Relaxed point defects in Ge2CdLi4TeSe6 (Cc)

Each is one defect in a periodic cell, named by the atoms that it adds and removes. Nearby atoms may have rearranged, and its site needn't be the most stable one. Unless it was free, the lattice is the bulk crystal's, which may come from another functional.

Li in place of one Ge atom (Cd4Ge7Li17Se24Te4, charge -2, atomic moments summing to 0.6 μB), relaxed in r2SCAN:
56
Lattice="-9.1466 3.5897 -0.0128 0.6068 0 -10.7825 -9.1466 -10.7691 -0.0128" pbc="T T T"
Se -5.264 -6.149 -10.39
Se -5.259 1.032 -10.379
Ge -13.748 -4.743 -10.057
Ge -4.577 -1.178 -10.035
Se -10.434 -8.374 -9.909
Se -10.247 -1.24 -9.838
Li -10.011 -5.865 -9.306
Li -9.907 1.228 -9.243
Te -15.811 -6.053 -9.015
Te -6.555 -2.577 -9.017
Se -2.879 -1.299 -8.389
Se -12.151 -5.002 -8.318
Li -6.068 2.021 -8.204
Li -6.002 -5.376 -8.078
Cd -11.337 -9.638 -7.732
Cd -11.285 -2.492 -7.689
Se -8.407 -5.959 -7.388
Se -8.251 1.186 -7.285
Se -4.045 -4.6 -6.88
Li -7.561 -8.211 -6.657
Li -7.474 -1.161 -6.639
Se -13.373 -8.335 -6.534
Li -3.492 -2.36 -6.146
Li -12.964 -5.743 -5.96
Se -9.454 -9.741 -5.838
Se -9.383 -2.599 -5.766
Ge -8.905 -4.891 -5.357
Ge -8.902 2.361 -5.386
Se -5.451 -1.086 -5.069
Se -14.945 -4.421 -4.996
Li -13.444 -2.451 -4.965
Ge -4.923 1.137 -4.655
Se -10.874 -5.885 -4.421
Se -10.71 1.19 -4.428
Li -10.302 -8.32 -3.819
Te -6.838 -5.135 -3.816
Li -10.255 -1.309 -3.685
Te -6.941 2.451 -3.602
Li -6.263 -2.339 -2.95
Se -12.45 -9.369 -2.938
Li -15.45 -5.555 -2.891
Se -12.443 -1.957 -2.8
Cd -11.652 -4.322 -2.33
Cd -2.496 -1.055 -2.311
Se -8.345 -1.301 -1.985
Se -8.534 -8.41 -1.946
Li -7.729 -6.086 -1.341
Li -7.755 1.014 -1.267
Se -13.611 -5.932 -1.174
Se -4.463 -2.424 -1.129
Li -13.116 -8.41 -0.657
Se -9.665 -4.63 -0.525
Li -12.947 -1.308 -0.514
Se -9.684 2.552 -0.492
Ge -9.061 -2.396 -0.057
Ge -9.186 -9.539 -0.034

Cd in place of one Se atom (Cd5Ge8Li16Se23Te4, charge +2), relaxed in r2SCAN:
56
Lattice="-9.1466 3.5897 -0.0128 0.6068 0 -10.7825 -9.1466 -10.7691 -0.0128" pbc="T T T"
Se -5.228 -6.09 -10.356
Se -5.152 1.156 -10.428
Ge -13.81 -4.725 -10.064
Ge -4.613 -1.064 -10.031
Se -10.451 -8.283 -9.883
Se -10.44 -1.23 -9.812
Li -9.9 1.275 -9.461
Li -9.834 -5.854 -9.283
Te -15.836 -6.076 -9.117
Te -6.635 -2.391 -8.989
Se -12.092 -5.032 -8.47
Se -2.882 -1.383 -8.435
Li -6.079 1.947 -8.25
Li -6.08 -5.137 -8.171
Cd -11.251 -9.731 -7.773
Cd -11.345 -2.601 -7.688
Se -8.232 -6.119 -7.349
Se -8.288 1.103 -7.349
Se -13.273 -8.304 -6.702
Li -7.29 -8.301 -6.653
Se -4.166 -4.737 -6.582
Li -7.553 -1.246 -6.47
Li -12.934 -5.841 -6.3
Li -3.494 -2.289 -6.12
Se -9.314 -9.699 -5.858
Se -9.579 -2.919 -5.744
Ge -8.825 2.325 -5.473
Ge -9.004 -5.222 -5.338
Se -14.524 -4.561 -4.974
Se -5.363 -0.95 -5.008
Ge -4.811 1.29 -4.775
Ge -4.892 -5.892 -4.661
Se -10.679 1.284 -4.441
Cd -10.273 -7.348 -4.14
Li -10.2 -1.291 -3.865
Te -6.963 -4.653 -3.693
Te -6.865 2.51 -3.67
Li -9.628 -10.2 -3.204
Se -12.238 -9.107 -3.118
Li -15.522 -5.494 -2.916
Se -12.45 -1.871 -2.942
Li -6.479 -1.856 -2.896
Cd -2.771 -1.022 -2.412
Se -8.571 -8.171 -2.011
Se -8.616 -1.011 -1.898
Cd -11.901 -4.094 -1.788
Li -7.626 -5.922 -1.302
Se -13.715 -5.882 -1.234
Se -4.659 -2.302 -1.186
Li -7.703 1.195 -1.226
Se -9.725 2.77 -0.787
Li -13.007 -8.336 -0.731
Li -3.96 -4.693 -0.562
Se -9.645 -4.515 -0.56
Ge -9.249 -9.386 -0.069
Ge -9.16 -2.249 -0.015

Cd in place of one Se atom (Cd5Ge8Li16Se23Te4, charge +4), loosely relaxed in r2SCAN:
56
Lattice="-9.1466 3.5897 -0.0128 0.6068 0 -10.7825 -9.1466 -10.7691 -0.0128" pbc="T T T"
Se -5.373 -6.187 -10.484
Se -5.22 0.997 -10.549
Ge -13.876 -4.866 -10.13
Ge -4.555 -1.178 -10.125
Se -10.412 -1.262 -10.039
Se -10.335 -8.307 -9.909
Li -7.82 -7.084 -9.762
Li -9.929 1.234 -9.406
Li -10.23 -5.79 -9.246
Te -15.89 -6.119 -9.103
Te -6.608 -2.466 -9.034
Se -2.919 -1.469 -8.458
Se -12.317 -4.926 -8.363
Li -6.055 1.809 -8.327
Li -6.039 -5.128 -8.235
Cd -11.387 -2.49 -7.959
Cd -2.154 0.952 -7.812
Se -8.307 1.15 -7.468
Se -8.418 -6.095 -7.297
Se -13.322 -8.415 -6.751
Li -7.479 -1.022 -6.667
Se -4.142 -4.749 -6.643
Li -7.34 -8.327 -6.545
Li -13.074 -6.013 -6.229
Li -3.581 -2.243 -6.147
Se -9.336 -9.762 -6.045
Se -9.569 -2.565 -5.923
Ge -8.327 -4.419 -5.784
Ge -8.883 2.323 -5.56
Se -5.508 -1.039 -5.108
Se -14.602 -4.569 -4.926
Ge -4.931 1.192 -4.828
Ge -13.876 -2.39 -4.746
Se -10.755 1.258 -4.593
Li -10.31 -8.874 -3.974
Te -6.659 -4.336 -3.83
Li -10.128 -1.046 -3.815
Te -6.981 2.402 -3.745
Se -12.523 -9.287 -3.061
Se -12.313 -2.03 -2.999
Li -15.525 -5.761 -2.933
Li -6.088 -1.203 -2.697
Cd -2.598 -0.997 -2.516
Se -8.584 -8.458 -2.13
Se -8.459 -1.311 -2.007
Cd -7.747 -5.997 -1.755
Cd -11.914 -4.264 -1.829
Se -4.516 -2.414 -1.25
Li -7.834 1.05 -1.312
Se -13.701 -6.032 -1.224
Li -13.017 -8.495 -0.679
Li -13.123 -1.194 -0.701
Se -9.787 2.573 -0.693
Se -9.693 -4.673 -0.463
Ge -9.26 -9.609 -0.162
Ge -9.085 -2.351 -0.055

Cd in place of one Se atom (Cd5Ge8Li16Se23Te4, charge -2), loosely relaxed in r2SCAN:
56
Lattice="-9.1466 3.5897 -0.0128 0.6068 0 -10.7825 -9.1466 -10.7691 -0.0128" pbc="T T T"
Ge -8.403 -2.456 -10.771
Se -4.99 -6.116 -10.704
Ge -4.64 -0.794 -10.451
Ge -13.687 -4.77 -10.194
Se -5.374 1.503 -10.156
Se -10.482 -8.459 -9.957
Li -3.74 -3.792 -9.851
Se -10.314 -1.313 -9.906
Li -9.987 -5.99 -9.355
Li -9.878 1.219 -9.245
Te -15.859 -5.771 -9.073
Te -6.502 -2.393 -9.038
Li -6.218 -5.216 -8.45
Se -2.999 -1.475 -8.533
Se -12.121 -5.064 -8.435
Li -6.075 2.4 -8.023
Cd -11.317 -2.595 -7.787
Cd -2.158 0.879 -7.809
Se -8.411 -6.004 -7.383
Se -8.133 1.182 -7.352
Se -4.243 -4.806 -6.939
Li -7.482 -1.171 -6.652
Se -13.221 -8.465 -6.508
Li -7.544 -8.179 -6.52
Li -3.557 -2.427 -6.243
Li -12.757 -5.939 -6.055
Se -9.431 -9.846 -5.887
Se -9.513 -2.573 -5.829
Ge -8.941 -4.847 -5.432
Ge -8.868 2.251 -5.438
Se -14.648 -4.626 -5.169
Se -5.477 -1.154 -5.069
Ge -13.775 -2.389 -4.728
Ge -4.882 1.049 -4.658
Se -10.703 1.061 -4.542
Se -10.781 -5.946 -4.403
Li -10.366 -8.479 -3.854
Te -6.918 -4.733 -3.833
Li -10.138 -1.377 -3.664
Te -6.925 2.372 -3.635
Li -15.422 -5.613 -3.007
Li -6.216 -2.226 -2.863
Se -3.328 1.214 -2.859
Cd -11.43 -4.325 -2.339
Cd -2.527 -1.293 -2.346
Se -8.527 -8.415 -2.053
Se -8.349 -1.225 -1.88
Cd -12.504 -1.938 -1.82
Se -4.244 -3.094 -1.571
Li -7.626 -6.103 -1.484
Se -13.558 -5.943 -1.301
Li -7.695 1.126 -1.131
Li -13.21 -8.386 -0.683
Se -9.472 -4.729 -0.454
Se -9.696 2.562 -0.541
Ge -9.202 -9.526 -0.125

Cd in place of one Se atom (Cd5Ge8Li16Se23Te4, charge -4), relaxed in r2SCAN:
56
Lattice="-9.1466 3.5897 -0.0128 0.6068 0 -10.7825 -9.1466 -10.7691 -0.0128" pbc="T T T"
Se -5.282 -6.029 -10.688
Ge -8.56 -2.322 -10.709
Li -10.744 -5.99 -10.193
Se -5.236 1.125 -10.238
Se -10.543 -8.552 -10.143
Ge -4.628 -1.115 -9.922
Se -10.475 -1.279 -9.781
Ge -13.62 -4.514 -9.711
Te -15.786 -6.182 -9.232
Li -9.918 1.219 -9.127
Te -6.693 -2.416 -8.837
Li -6.087 -5.241 -8.495
Se -2.942 -1.349 -8.253
Li -6.204 2.072 -8.081
Cd -8.59 -6.493 -7.938
Se -11.179 -5.304 -7.906
Cd -11.298 -9.586 -7.757
Cd -11.118 -2.716 -7.529
Se -8.39 1.429 -7.172
Li -7.008 -8.471 -6.839
Se -4.22 -4.974 -6.693
Se -13.387 -8.366 -6.536
Li -7.589 -0.812 -6.503
Se -9.327 -8.916 -6.233
Li -3.706 -2.47 -6.047
Li -12.446 -6.007 -5.864
Se -9.264 -2.478 -5.685
Ge -8.882 -4.941 -5.583
Ge -9.111 2.737 -5.2
Se -14.492 -4.681 -4.96
Se -5.547 -1.038 -5.022
Ge -4.877 -5.999 -4.636
Ge -4.837 1.155 -4.582
Se -10.966 1.058 -4.468
Se -10.655 -5.917 -4.139
Li -10.166 -8.342 -3.97
Li -10.175 -1.185 -3.767
Te -6.887 -4.766 -3.594
Te -6.753 2.445 -3.481
Se -12.212 -9.472 -3.014
Se -12.37 -2.051 -2.963
Li -6.387 -2.098 -2.864
Li -15.261 -5.693 -2.713
Cd -2.516 -1.218 -2.353
Cd -11.653 -4.457 -2.288
Se -8.484 -8.605 -2.053
Se -8.486 -1.133 -1.808
Li -7.826 -6.238 -1.401
Li -7.659 1.149 -1.191
Se -4.602 -2.326 -1.078
Se -13.451 -5.847 -0.953
Li -13.246 -8.433 -0.933
Li -13.091 -1.185 -0.67
Se -9.597 -4.545 -0.541
Se -9.742 2.395 -0.503
Ge -9.209 -9.686 -0.111

Cd in place of one Se atom (Cd5Ge8Li16Se23Te4, charge +3, atomic moments summing to 0.6 μB), relaxed in r2SCAN:
56
Lattice="-9.1466 3.5897 -0.0128 0.6068 0 -10.7825 -9.1466 -10.7691 -0.0128" pbc="T T T"
Se -5.207 -6.086 -10.4
Se -5.159 1.154 -10.404
Ge -13.805 -4.725 -10.082
Ge -4.619 -1.062 -10.007
Se -10.459 -8.284 -9.888
Se -10.428 -1.216 -9.791
Li -9.895 1.305 -9.434
Li -9.849 -5.854 -9.331
Te -15.832 -6.063 -9.119
Te -6.653 -2.393 -8.973
Se -12.102 -5.063 -8.471
Se -2.895 -1.398 -8.416
Li -6.009 -5.12 -8.204
Li -6.078 1.962 -8.228
Cd -11.271 -9.741 -7.794
Cd -11.315 -2.647 -7.745
Se -8.212 -6.052 -7.397
Se -8.301 1.133 -7.333
Se -13.263 -8.309 -6.687
Li -7.292 -8.277 -6.704
Se -4.088 -4.738 -6.611
Li -7.568 -1.174 -6.452
Li -12.978 -5.84 -6.295
Li -3.497 -2.262 -6.09
Se -9.306 -9.678 -5.896
Se -9.651 -3.039 -5.656
Ge -8.82 2.344 -5.445
Ge -9.04 -5.383 -5.319
Se -14.584 -4.535 -4.993
Se -5.41 -0.955 -5.016
Ge -4.813 1.275 -4.776
Ge -4.868 -5.889 -4.717
Se -10.691 1.342 -4.411
Cd -10.252 -7.57 -4.172
Te -6.956 -4.59 -3.778
Li -10.181 -1.186 -3.85
Te -6.849 2.521 -3.664
Li -9.597 -10.284 -3.157
Se -12.262 -9.145 -3.095
Se -12.437 -1.886 -2.987
Li -15.513 -5.491 -2.914
Li -6.469 -1.775 -2.859
Cd -2.771 -1.015 -2.321
Se -8.562 -8.181 -2.019
Se -8.629 -0.981 -1.881
Cd -11.914 -4.106 -1.793
Li -7.629 -5.902 -1.33
Se -13.714 -5.892 -1.243
Se -4.685 -2.313 -1.167
Li -7.682 1.216 -1.222
Li -13.021 -8.342 -0.722
Se -9.712 2.767 -0.747
Se -9.645 -4.502 -0.587
Li -13.067 -1.089 -0.578
Ge -9.251 -9.375 -0.062
Ge -9.166 -2.245 -0.015

Cd in place of one Se atom (Cd5Ge8Li16Se23Te4, charge +1, atomic moments summing to 0.6 μB), loosely relaxed in r2SCAN:
56
Lattice="-9.1466 3.5897 -0.0128 0.6068 0 -10.7825 -9.1466 -10.7691 -0.0128" pbc="T T T"
Se -5.238 -6.114 -10.387
Se -5.154 1.128 -10.427
Ge -13.805 -4.737 -10.012
Ge -4.617 -1.091 -10.016
Se -10.441 -8.32 -9.855
Se -10.455 -1.209 -9.875
Li -9.896 1.283 -9.456
Li -9.83 -5.886 -9.261
Te -15.823 -6.064 -9.009
Te -6.649 -2.401 -8.989
Se -12.06 -4.977 -8.432
Se -2.888 -1.396 -8.414
Li -6.058 1.965 -8.254
Li -6.057 -5.123 -8.208
Cd -11.241 -9.737 -7.73
Cd -11.3 -2.521 -7.688
Se -8.208 -6.005 -7.357
Se -8.264 1.098 -7.422
Se -13.293 -8.358 -6.659
Li -7.347 -8.202 -6.614
Se -4.175 -4.73 -6.586
Li -7.491 -1.16 -6.533
Li -12.93 -5.882 -6.29
Li -3.506 -2.292 -6.09
Se -9.327 -9.681 -5.813
Se -9.46 -2.666 -5.833
Ge -8.812 2.314 -5.519
Ge -9.051 -5.035 -5.371
Se -14.534 -4.565 -4.978
Se -5.398 -0.992 -5.011
Ge -4.887 -5.896 -4.661
Ge -4.818 1.233 -4.717
Se -10.692 1.316 -4.443
Cd -10.306 -7.324 -4.289
Li -10.193 -1.205 -3.907
Te -6.943 -4.657 -3.686
Te -6.869 2.479 -3.663
Li -9.7 -10.184 -3.224
Se -12.28 -9.203 -3.052
Se -12.399 -1.942 -2.963
Li -15.56 -5.486 -2.908
Li -6.461 -1.936 -2.906
Cd -2.767 -1.044 -2.343
Se -8.644 -8.186 -2.027
Se -8.581 -1.048 -1.922
Cd -11.907 -4.172 -1.796
Li -7.651 -5.966 -1.341
Se -13.749 -5.913 -1.191
Se -4.668 -2.35 -1.16
Li -7.702 1.171 -1.241
Li -12.996 -8.367 -0.71
Se -9.702 2.747 -0.749
Li -13.114 -1.158 -0.629
Se -9.65 -4.533 -0.547
Ge -9.204 -9.396 -0.045
Ge -9.169 -2.258 -0.034

Cd in place of one Se atom (Cd5Ge8Li16Se23Te4, charge -3, atomic moments summing to 0.5 μB), loosely relaxed in r2SCAN:
56
Lattice="-9.1466 3.5897 -0.0128 0.6068 0 -10.7825 -9.1466 -10.7691 -0.0128" pbc="T T T"
Ge -8.566 -2.314 -10.728
Se -5.363 -5.986 -10.618
Li -10.748 -5.983 -10.272
Se -5.202 1.113 -10.266
Se -10.514 -8.523 -10.094
Ge -4.609 -1.119 -9.941
Ge -13.611 -4.501 -9.773
Se -10.496 -1.31 -9.793
Te -15.766 -6.132 -9.225
Li -9.935 1.186 -9.163
Te -6.696 -2.373 -8.855
Li -6.141 -5.182 -8.424
Se -2.942 -1.375 -8.262
Li -6.182 2.077 -8.119
Se -11.289 -5.318 -8.002
Cd -11.34 -9.623 -7.765
Cd -8.962 -6.64 -7.624
Cd -11.107 -2.74 -7.544
Se -8.372 1.371 -7.228
Li -6.989 -8.587 -6.769
Se -4.219 -4.992 -6.681
Se -13.377 -8.35 -6.545
Li -7.544 -0.832 -6.523
Se -9.319 -9.004 -6.221
Li -3.69 -2.479 -6.047
Li -12.444 -5.986 -5.879
Se -9.254 -2.463 -5.697
Ge -8.711 -4.845 -5.515
Ge -9.117 2.64 -5.267
Se -5.52 -1.035 -5.024
Se -14.477 -4.675 -4.932
Ge -4.845 -5.999 -4.614
Ge -4.854 1.171 -4.598
Se -10.95 1.045 -4.446
Se -10.557 -5.875 -4.236
Li -10.172 -8.327 -3.969
Li -10.17 -1.191 -3.746
Te -6.835 -4.729 -3.533
Te -6.808 2.445 -3.529
Se -12.236 -9.429 -3.022
Se -12.362 -2.058 -2.93
Li -6.368 -2.025 -2.845
Li -15.293 -5.701 -2.729
Cd -2.499 -1.164 -2.356
Cd -11.593 -4.476 -2.333
Se -8.501 -8.594 -2.055
Se -8.492 -1.111 -1.814
Li -7.83 -6.252 -1.403
Li -7.653 1.164 -1.198
Se -4.575 -2.319 -1.087
Se -13.447 -5.837 -1.023
Li -13.191 -8.42 -0.893
Li -13.141 -1.195 -0.651
Se -9.57 -4.551 -0.545
Se -9.738 2.418 -0.498
Ge -9.202 -9.669 -0.104

Cd in place of one Se atom (Cd5Ge8Li16Se23Te4, charge -5, atomic moments summing to 0.6 μB), relaxed in r2SCAN:
56
Lattice="-9.1466 3.5897 -0.0128 0.6068 0 -10.7825 -9.1466 -10.7691 -0.0128" pbc="T T T"
Se -5.325 -6.083 -10.738
Ge -8.531 -2.241 -10.709
Se -10.539 -8.553 -10.161
Li -10.729 -5.996 -10.205
Se -5.247 1.09 -10.236
Ge -4.627 -1.148 -9.86
Se -10.605 -1.225 -9.766
Ge -13.631 -4.528 -9.725
Te -15.798 -6.198 -9.227
Li -9.926 1.172 -9.119
Te -6.519 -2.466 -8.644
Li -6.025 -5.243 -8.523
Se -2.87 -1.289 -8.251
Li -6.199 2.057 -8.09
Cd -8.555 -6.423 -7.944
Se -11.182 -5.32 -7.912
Cd -11.29 -9.531 -7.755
Cd -11.101 -2.71 -7.59
Se -8.376 1.403 -7.162
Li -7.02 -8.442 -6.85
Se -4.209 -5.007 -6.668
Se -13.39 -8.343 -6.529
Li -7.554 -0.849 -6.506
Se -9.32 -8.912 -6.216
Li -3.74 -2.467 -6.131
Li -12.464 -5.981 -5.872
Se -9.275 -2.485 -5.706
Ge -8.884 -4.937 -5.565
Ge -9.118 2.723 -5.206
Se -14.522 -4.692 -4.954
Se -5.517 -1.016 -5.009
Ge -4.875 -6.014 -4.613
Ge -4.833 1.175 -4.567
Se -11.017 1.084 -4.503
Se -10.687 -5.905 -4.145
Li -10.173 -8.322 -3.965
Li -10.206 -1.16 -3.81
Te -6.891 -4.767 -3.576
Te -6.737 2.48 -3.482
Se -12.204 -9.467 -3
Se -12.372 -2.073 -2.935
Li -6.411 -2.063 -2.866
Li -15.237 -5.678 -2.705
Cd -2.537 -1.236 -2.347
Cd -11.575 -4.453 -2.218
Se -8.481 -8.652 -2.07
Se -8.514 -1.08 -1.963
Li -7.898 -6.259 -1.427
Li -7.648 1.113 -1.237
Se -4.626 -2.315 -1.066
Se -13.447 -5.866 -0.953
Li -13.253 -8.452 -0.909
Li -13.136 -1.176 -0.648
Se -9.58 -4.583 -0.495
Se -9.74 2.366 -0.51
Ge -9.215 -9.714 -0.117

Cd in place of one Te atom (Cd5Ge8Li16Se24Te3, charge +2), loosely relaxed in r2SCAN:
56
Lattice="-9.1466 3.5897 -0.0128 0.6068 0 -10.7825 -9.1466 -10.7691 -0.0128" pbc="T T T"
Se -5.168 1.166 -10.383
Ge -4.618 -1.132 -10.194
Se -5.466 -6.596 -10.133
Se -10.31 -8.247 -9.887
Ge -13.879 -5.232 -9.777
Se -10.49 -1.181 -9.807
Li -9.795 -5.674 -9.284
Li -9.955 1.271 -9.231
Te -6.632 -2.38 -9.06
Cd -15.083 -7.399 -8.592
Se -3.039 -1.308 -8.395
Se -11.992 -5.132 -8.293
Li -6.062 -5.178 -8.15
Cd -11.191 -9.715 -7.833
Cd -11.375 -2.645 -7.709
Li -5.287 0.367 -7.671
Se -7.905 1.612 -7.58
Se -8.289 -5.882 -7.27
Li -7.713 -0.952 -6.733
Se -13.21 -8.289 -6.614
Li -7.376 -8.007 -6.469
Se -4.178 -4.76 -6.543
Li -3.627 -2.316 -6.096
Se -9.291 -9.589 -6.019
Li -12.643 -5.764 -5.977
Se -9.47 -2.5 -5.824
Ge -8.739 2.536 -5.55
Ge -8.918 -4.741 -5.348
Se -5.588 -0.895 -5.233
Se -14.597 -4.554 -4.962
Se -10.57 1.244 -4.767
Ge -4.913 1.271 -4.694
Ge -4.9 -5.903 -4.607
Se -10.757 -5.827 -4.339
Li -10.347 -8.314 -4.072
Li -10.27 -1.215 -3.784
Te -6.887 2.638 -3.678
Te -6.976 -4.67 -3.567
Se -12.384 -9.42 -3.048
Li -6.467 -1.937 -2.967
Li -15.387 -5.471 -2.777
Se -12.489 -2.006 -2.846
Cd -2.547 -1.197 -2.597
Cd -11.738 -4.482 -2.223
Se -8.607 -8.338 -2.131
Se -8.575 -0.975 -1.906
Se -4.556 -2.408 -1.263
Li -7.675 1.25 -1.291
Li -7.782 -6.115 -1.147
Se -13.644 -6.033 -1.107
Li -12.996 -8.412 -0.763
Se -9.653 -4.461 -0.555
Se -9.792 2.584 -0.599
Ge -9.654 -9.501 -0.521
Li -13.304 -1.562 -0.441
Ge -9.221 -2.211 -0.045

Cd in place of one Te atom (Cd5Ge8Li16Se24Te3, charge +4), loosely relaxed in r2SCAN:
56
Lattice="-9.1466 3.5897 -0.0128 0.6068 0 -10.7825 -9.1466 -10.7691 -0.0128" pbc="T T T"
Se -5.118 1.179 -10.472
Se -5.368 -6.141 -10.361
Ge -13.276 -4.425 -10.262
Ge -4.668 -1.142 -10.14
Se -10.284 -8.219 -9.79
Se -10.536 -1.17 -9.849
Li -9.803 -5.646 -9.372
Li -10.012 1.256 -9.394
Te -6.698 -2.305 -9.005
Se -12.042 -4.974 -8.426
Se -3.013 -1.439 -8.405
Cd -6.23 1.951 -8.259
Li -6.133 -5.072 -8.172
Cd -1.976 0.918 -7.859
Cd -11.322 -2.483 -7.662
Se -8.322 -5.965 -7.384
Se -8.468 1.138 -7.287
Li -4.764 -0.259 -7.205
Se -13.293 -8.499 -6.641
Se -4.23 -4.747 -6.625
Li -7.434 -8.077 -6.478
Li -7.566 -1.129 -6.466
Li -12.779 -5.854 -6.108
Se -9.325 -9.688 -5.991
Li -3.486 -2.485 -5.923
Se -9.454 -2.549 -5.821
Ge -8.92 -4.812 -5.464
Ge -8.898 2.456 -5.358
Se -14.608 -4.566 -5.042
Se -5.466 -1 -4.971
Ge -4.908 -5.922 -4.698
Ge -4.926 1.239 -4.561
Se -10.798 -5.894 -4.528
Se -10.668 1.263 -4.406
Li -10.326 -8.338 -4.079
Li -10.244 -1.23 -3.794
Te -6.984 -4.676 -3.685
Te -6.904 2.646 -3.652
Se -12.497 -1.967 -2.958
Se -12.408 -9.217 -2.948
Li -15.499 -5.377 -2.889
Li -6.586 -1.986 -2.858
Cd -11.541 -4.371 -2.512
Cd -2.599 -0.969 -2.407
Se -8.645 -8.206 -2.111
Se -8.62 -0.915 -1.887
Li -7.795 -5.945 -1.349
Se -13.616 -5.812 -1.263
Se -4.613 -2.286 -1.268
Li -7.675 1.282 -1.322
Li -12.926 -8.181 -0.614
Li -4.019 -4.731 -0.633
Se -9.662 -4.42 -0.617
Ge -9.631 -9.4 -0.489
Se -9.699 2.687 -0.542
Ge -9.255 -2.171 -0.055

Cd in place of one Te atom (Cd5Ge8Li16Se24Te3, charge -2), loosely relaxed in r2SCAN:
56
Lattice="-9.1466 3.5897 -0.0128 0.6068 0 -10.7825 -9.1466 -10.7691 -0.0128" pbc="T T T"
Ge -8.675 -9.59 -10.703
Ge -8.468 -2.307 -10.749
Ge -4.48 -0.996 -10.444
Se -5.116 -6.105 -10.302
Se -5.509 1.812 -10.253
Se -10.57 -8.358 -9.879
Ge -13.752 -4.79 -9.872
Se -10.377 -1.221 -9.854
Cd -15.554 -6.665 -9.647
Li -9.876 -5.961 -9.275
Li -10 1.29 -9.282
Te -6.526 -2.287 -9.031
Se -3.03 -1.471 -8.379
Se -11.926 -4.974 -8.291
Li -6.02 -4.984 -8.264
Li -5.783 1.141 -7.948
Cd -2.235 0.948 -7.823
Cd -11.23 -2.545 -7.703
Se -8.211 1.321 -7.401
Se -8.141 -6.017 -7.344
Li -7.557 -1.037 -6.707
Se -4.143 -4.792 -6.556
Se -13.335 -8.353 -6.541
Li -7.527 -8.178 -6.308
Li -12.652 -5.883 -6.081
Li -3.611 -2.285 -6.09
Se -9.462 -9.733 -5.911
Se -9.321 -2.607 -5.816
Ge -8.876 2.384 -5.451
Ge -8.798 -4.886 -5.418
Se -5.571 -0.956 -5.112
Se -14.58 -4.65 -4.991
Ge -13.952 -2.421 -4.66
Se -10.706 1.172 -4.581
Ge -4.937 1.238 -4.622
Se -10.661 -5.995 -4.471
Li -10.313 -8.495 -3.789
Li -10.096 -1.213 -3.805
Te -6.883 -4.755 -3.596
Te -6.994 2.521 -3.598
Se -12.27 -2.197 -3.012
Li -6.351 -2.028 -2.926
Se -3.374 1.352 -2.862
Li -15.52 -5.486 -2.753
Cd -2.683 -1.218 -2.448
Cd -11.485 -4.629 -2.308
Se -8.655 -8.367 -1.9
Se -8.453 -1.098 -1.876
Se -4.524 -2.753 -1.417
Se -13.561 -5.781 -1.199
Li -7.645 -6.191 -1.143
Li -7.93 1.261 -1.082
Li -13.206 -8.221 -0.656
Li -12.96 -1.42 -0.687
Se -0.859 -1.014 -0.59
Se -9.541 -4.577 -0.485

Cd in place of one Te atom (Cd5Ge8Li16Se24Te3, charge -4), loosely relaxed in r2SCAN:
56
Lattice="-9.1466 3.5897 -0.0128 0.6068 0 -10.7825 -9.1466 -10.7691 -0.0128" pbc="T T T"
Ge -8.447 -2.298 -10.725
Ge -8.399 -9.572 -10.52
Se -5.183 -6.037 -10.408
Ge -4.576 -0.951 -10.397
Ge -13.926 -4.798 -10.114
Se -10.478 -8.401 -9.871
Se -5.452 2.115 -9.866
Se -10.336 -1.183 -9.825
Li -9.91 -5.935 -9.415
Li -9.96 1.308 -9.204
Te -6.543 -2.341 -8.951
Cd -15.517 -6.497 -8.682
Se -11.953 -4.942 -8.573
Se -3.053 -1.458 -8.395
Li -5.984 -5.169 -8.215
Li -5.656 0.812 -7.783
Cd -2.227 0.941 -7.831
Cd -11.34 -2.561 -7.736
Se -8.319 -5.82 -7.44
Se -8.198 1.382 -7.291
Li -8.207 -8.185 -6.697
Se -4.145 -4.789 -6.564
Li -7.645 -1.042 -6.625
Se -13.269 -8.504 -6.425
Li -12.77 -5.917 -6.374
Se -15.18 -5.391 -6.267
Li -3.561 -2.354 -6.065
Se -9.448 -2.542 -5.765
Se -9.775 -9.803 -5.638
Ge -8.889 -4.822 -5.416
Ge -8.907 2.382 -5.316
Se -5.558 -1.017 -5.075
Ge -13.871 -2.804 -4.771
Se -10.817 -5.908 -4.532
Ge -4.886 1.158 -4.498
Se -10.703 1.124 -4.436
Te -6.904 -4.893 -3.72
Li -10.048 -1.219 -3.632
Li -10.402 -8.353 -3.533
Te -6.976 2.422 -3.489
Li -15.552 -5.558 -3.342
Li -6.328 -2.224 -2.912
Se -12.277 -1.991 -2.945
Se -3.417 1.298 -2.646
Cd -11.548 -4.413 -2.348
Cd -2.507 -1.206 -2.246
Se -8.533 -8.44 -1.849
Se -8.302 -1.042 -1.78
Se -13.656 -5.726 -1.496
Li -7.654 -6.151 -1.282
Se -4.474 -2.653 -1.296
Li -7.664 1.278 -0.812
Se -9.551 -4.537 -0.565
Li -12.95 -1.363 -0.635
Li -13.253 -8.047 -0.517
Se -9.767 2.574 -0.458
